Relaxed structures: Zn0.3125Cd0.6875Se/Cd0.3125Mg0.6875S0.4375Se0.5625 on InP(001)

Each layer is strained to the substrate's lattice, and an alloy is one quasirandom cell.

A superlattice of the two layers (Cd24Mg15S11Se37Zn9), relaxed in r2SCAN:
96
Lattice="8.3226 0 0 0 8.3226 0 0 0 35.7582" pbc="T T T"
Zn 4.196 0.035 0.679
Zn 8.28 0.091 0.731
Cd 4.22 4.134 0.67
Zn 8.26 4.064 0.705
Se 2.088 0.027 1.983
Se 1.978 4.144 2.045
Se 6.227 0.105 2.141
Se 6.339 4.053 2.234
Cd 2.057 6.268 3.595
Cd 2.085 2.065 3.651
Zn 6.259 2.052 3.661
Cd 6.252 6.269 3.689
Se 4.271 2.082 5.127
Se 8.228 2.067 5.136
Se 4.117 6.237 5.247
Se 0.034 6.234 5.275
Cd 0.018 0.038 6.809
Cd 4.132 0.041 6.811
Cd 0.022 4.102 6.824
Cd 4.138 4.117 6.823
Se 6.245 0.003 8.375
Se 6.243 4.161 8.405
Se 2.064 0.113 8.472
Se 2.079 4.034 8.504
Zn 2.056 2.055 9.984
Cd 6.278 2.068 9.997
Cd 2.053 6.249 9.976
Cd 6.28 6.258 9.985
Se 4.056 1.969 11.415
Se 0.116 2.085 11.527
Se 4.173 6.347 11.547
Se 8.321 6.235 11.655
Zn 0.017 0.035 12.939
Zn 4.166 0.039 12.931
Cd 4.165 4.114 12.94
Zn 0.027 4.124 12.958
Se 2.095 0.004 14.277
Se 6.248 0.126 14.305
Se 6.357 4.04 14.41
Se 1.989 4.17 14.407
Cd 6.249 6.274 15.831
Cd 2.085 2.04 15.944
Zn 6.269 2.054 15.861
Cd 2.084 6.297 15.954
Se 4.309 2.058 17.376
Se 8.199 2.09 17.385
Se 8.287 6.231 17.51
Se 4.206 6.27 17.521
Mg 4.2 4.122 18.902
Mg 8.286 4.128 18.933
Mg 4.268 0.047 18.984
Cd 8.234 0.038 19.05
Se 2.154 0.04 20.447
Se 2.086 4.12 20.359
Se 6.235 4.072 20.446
S 6.161 0.081 20.536
Cd 6.199 6.263 21.914
Mg 6.236 2.038 22.008
Cd 2.117 6.214 21.978
Cd 2.067 2.109 22.085
S 4.242 2.139 23.432
S 8.225 2.078 23.471
S 4.182 6.185 23.469
Se 8.294 6.246 23.524
Cd 4.209 0.008 24.847
Mg 4.232 4.152 24.829
Mg 8.244 0.085 24.905
Mg 8.241 4.078 24.905
Se 2.037 0.029 26.347
Se 2.105 4.134 26.269
S 6.207 4.141 26.288
S 6.273 0.028 26.362
Mg 6.226 6.226 27.621
Mg 6.16 2.105 27.696
Mg 2.159 2.103 27.827
Mg 2.093 6.222 27.755
Se 8.284 2.164 29.136
S 4.199 2.085 29.193
Se 4.204 6.247 29.205
Se 8.277 6.174 29.151
Mg 4.244 0.078 30.634
Mg 4.184 4.094 30.622
Cd 8.243 0.013 30.663
Mg 8.296 4.162 30.718
Se 2.135 0.017 32.093
S 6.173 0.09 32.146
Se 2.104 4.152 32.129
Se 6.211 4.077 32.186
Cd 6.184 6.315 33.59
Mg 6.247 1.991 33.689
Cd 2.115 6.267 33.721
Cd 2.055 2.062 33.755
S 4.235 1.954 35.082
S 8.235 2.065 35.162
Se 8.263 6.249 35.229
S 4.198 6.371 35.175
